Relaxed surfaces of Nb3Te3Sb (P21/m)

Miller indices refer to the conventional cell with roughly a = 10.7 Å, b = 3.7 Å, c = 10.7 Å, beta = 120.0°. A slab's termination, or an adsorbate's site, needn't be the most stable one. Unless it was free, the lattice is the bulk crystal's, which may come from another functional.

A (100) slab with NbSbTe beyond the crystal's formula (Nb10Sb4Te10), relaxed in r2SCAN+rVV10:
24
Lattice="3.6105 0 0 0 10.5959 0 0 0 28.4986" pbc="T T F"
Te 2.708 7.211 7.366
Te 0.903 10.429 7.701
Sb 0.903 3.89 8.11
Nb 2.708 1.784 8.654
Nb 0.903 6.533 9.356
Nb 2.708 9.004 9.486
Nb 0.903 3.012 10.815
Te 2.708 5.158 11.134
Sb 2.708 0.842 11.211
Te 0.903 8.34 11.499
Nb 0.903 5.907 13.263
Te 0.903 3.157 13.76
Te 2.708 7.439 14.739
Nb 2.708 4.689 15.236
Te 2.708 2.256 17
Sb 0.903 9.754 17.288
Te 0.903 5.438 17.364
Nb 2.708 7.584 17.683
Nb 0.903 1.592 19.012
Nb 2.708 4.063 19.142
Nb 0.903 8.812 19.844
Sb 2.708 6.705 20.388
Te 2.708 0.167 20.797
Te 0.903 3.385 21.133

A (100) slab with Nb2Te4 beyond the crystal's formula (Nb8Sb2Te10), relaxed in r2SCAN+rVV10:
20
Lattice="3.6105 0 0 0 10.5959 0 0 0 30.4644" pbc="T T F"
Te 2.708 6.201 7.435
Nb 0.903 5.961 9.529
Te 0.903 3.274 9.922
Te 2.708 7.469 11.07
Nb 2.708 4.678 11.535
Te 2.708 2.083 13.089
Te 0.903 5.235 13.65
Sb 0.903 9.463 13.823
Nb 2.708 7.337 13.998
Nb 0.903 1.435 15.108
Nb 2.708 3.763 15.356
Nb 0.903 8.458 16.467
Sb 2.708 6.331 16.641
Te 2.708 10.559 16.814
Te 0.903 3.115 17.376
Nb 0.903 0.52 18.929
Te 0.903 8.325 19.394
Te 2.708 1.924 20.543
Nb 2.708 9.833 20.935
Te 0.903 9.593 23.029

A (100) slab with NbSbTe3 beyond the crystal's formula (Nb22Sb8Te24), relaxed in r2SCAN+rVV10:
54
Lattice="3.6105 0 0 0 21.1918 0 0 0 34.7978" pbc="T T F"
Te 0.903 3.728 7.204
Te 2.708 7.236 8.594
Nb 2.708 4.624 9.027
Te 2.708 1.936 10.52
Te 2.708 12.594 10.514
Te 0.903 15.769 10.857
Te 0.903 5.132 11.151
Sb 0.903 19.851 11.231
Sb 0.903 9.34 11.262
Nb 2.708 7.212 11.465
Nb 2.708 17.732 11.76
Nb 0.903 1.293 12.526
Nb 0.903 11.918 12.504
Nb 2.708 14.349 12.667
Nb 2.708 3.658 12.79
Nb 0.903 8.384 13.931
Nb 0.903 18.944 13.92
Sb 2.708 6.24 14.125
Te 2.708 10.495 14.254
Sb 2.708 16.778 14.317
Te 2.708 21.062 14.283
Te 0.903 13.664 14.696
Te 0.903 3.007 14.782
Nb 0.903 0.52 16.431
Nb 0.903 11.12 16.419
Te 0.903 8.367 16.875
Te 0.903 18.96 16.866
Te 2.708 2.032 17.932
Te 2.708 12.625 17.922
Nb 2.708 9.873 18.379
Nb 2.708 20.473 18.366
Te 2.708 17.985 20.016
Te 2.708 7.329 20.102
Sb 0.903 4.214 20.481
Te 0.903 10.497 20.544
Te 0.903 21.123 20.515
Sb 0.903 14.753 20.673
Nb 2.708 2.048 20.878
Nb 2.708 12.609 20.867
Nb 0.903 17.335 22.007
Nb 0.903 6.644 22.131
Nb 2.708 9.074 22.294
Nb 2.708 19.7 22.271
Nb 0.903 3.26 23.037
Nb 0.903 13.781 23.333
Sb 2.708 11.652 23.536
Sb 2.708 1.141 23.567
Te 2.708 15.861 23.647
Te 2.708 5.224 23.94
Te 0.903 8.398 24.284
Te 0.903 19.056 24.278
Nb 0.903 16.369 25.77
Te 0.903 13.757 26.204
Te 2.708 17.264 27.594

A (100) slab with Nb4Te10 beyond the crystal's formula (Nb16Sb4Te22), relaxed in r2SCAN+rVV10:
42
Lattice="7.221 0 0 0 10.5959 0 0 0 30.4644" pbc="T T F"
Te 2.388 6.35 7.197
Te 6.385 5.349 7.38
Te 4.841 7.733 7.394
Nb 4.623 5.899 9.56
Nb 0.914 5.959 9.571
Te 0.888 3.228 9.866
Te 4.502 3.193 9.911
Te 2.765 7.441 11.029
Te 6.356 7.412 11.092
Nb 2.676 4.651 11.449
Nb 6.299 4.619 11.499
Te 2.7 2.083 13.091
Te 6.318 2.068 13.099
Te 0.906 5.232 13.629
Te 4.51 5.229 13.628
Sb 0.912 9.462 13.813
Sb 4.515 9.463 13.829
Nb 2.715 7.335 14
Nb 6.321 7.337 14.02
Nb 0.909 1.427 15.117
Nb 4.505 1.431 15.114
Nb 6.312 3.771 15.347
Nb 2.716 3.768 15.351
Nb 0.9 8.458 16.445
Nb 4.506 8.459 16.464
Sb 2.706 6.331 16.636
Sb 6.309 6.333 16.651
Te 2.711 10.565 16.836
Te 6.315 10.562 16.836
Te 0.903 3.13 17.365
Te 4.521 3.115 17.373
Nb 4.545 0.548 19.015
Nb 0.922 0.579 18.965
Te 0.865 8.382 19.372
Te 4.456 8.353 19.435
Te 2.719 2.005 20.553
Te 6.333 1.971 20.598
Nb 6.307 9.835 20.894
Nb 2.598 9.895 20.904
Te 2.38 8.062 23.07
Te 0.837 10.446 23.084
Te 4.833 9.444 23.267

A (100) slab with NbSb3Te5 beyond the crystal's formula (Nb16Sb8Te20), relaxed in r2SCAN+rVV10:
44
Lattice="3.6105 0 0 0 21.1918 0 0 0 28.4986" pbc="T T F"
Te 2.708 7.055 7.225
Te 2.708 17.51 7.774
Te 0.903 10.626 7.862
Te 0.903 20.855 7.893
Sb 0.903 3.78 8.103
Sb 0.903 14.409 8.347
Nb 2.708 1.682 8.742
Nb 2.708 8.924 9.209
Nb 0.903 6.517 9.276
Nb 2.708 19.501 9.736
Nb 0.903 17.016 9.828
Sb 2.708 12.687 9.865
Nb 0.903 2.951 10.827
Te 2.708 5.173 11.032
Sb 2.708 0.819 11.325
Te 0.903 8.548 11.306
Te 2.708 15.393 11.292
Te 0.903 18.924 11.806
Nb 0.903 6.129 13.064
Nb 0.903 16.273 13.322
Te 0.903 3.4 13.687
Te 0.903 13.572 13.931
Te 2.708 7.619 14.568
Te 2.708 17.791 14.811
Nb 2.708 4.919 15.177
Nb 2.708 15.063 15.435
Te 2.708 2.268 16.693
Te 0.903 5.799 17.207
Te 2.708 12.644 17.192
Sb 0.903 20.373 17.174
Te 0.903 16.019 17.466
Nb 2.708 18.241 17.671
Sb 0.903 8.505 18.634
Nb 2.708 4.176 18.671
Nb 0.903 1.691 18.763
Nb 2.708 14.675 19.222
Nb 0.903 12.268 19.29
Nb 0.903 19.51 19.756
Sb 2.708 6.782 20.152
Sb 2.708 17.412 20.396
Te 2.708 0.336 20.606
Te 2.708 10.566 20.636
Te 0.903 3.682 20.724
Te 0.903 14.136 21.274
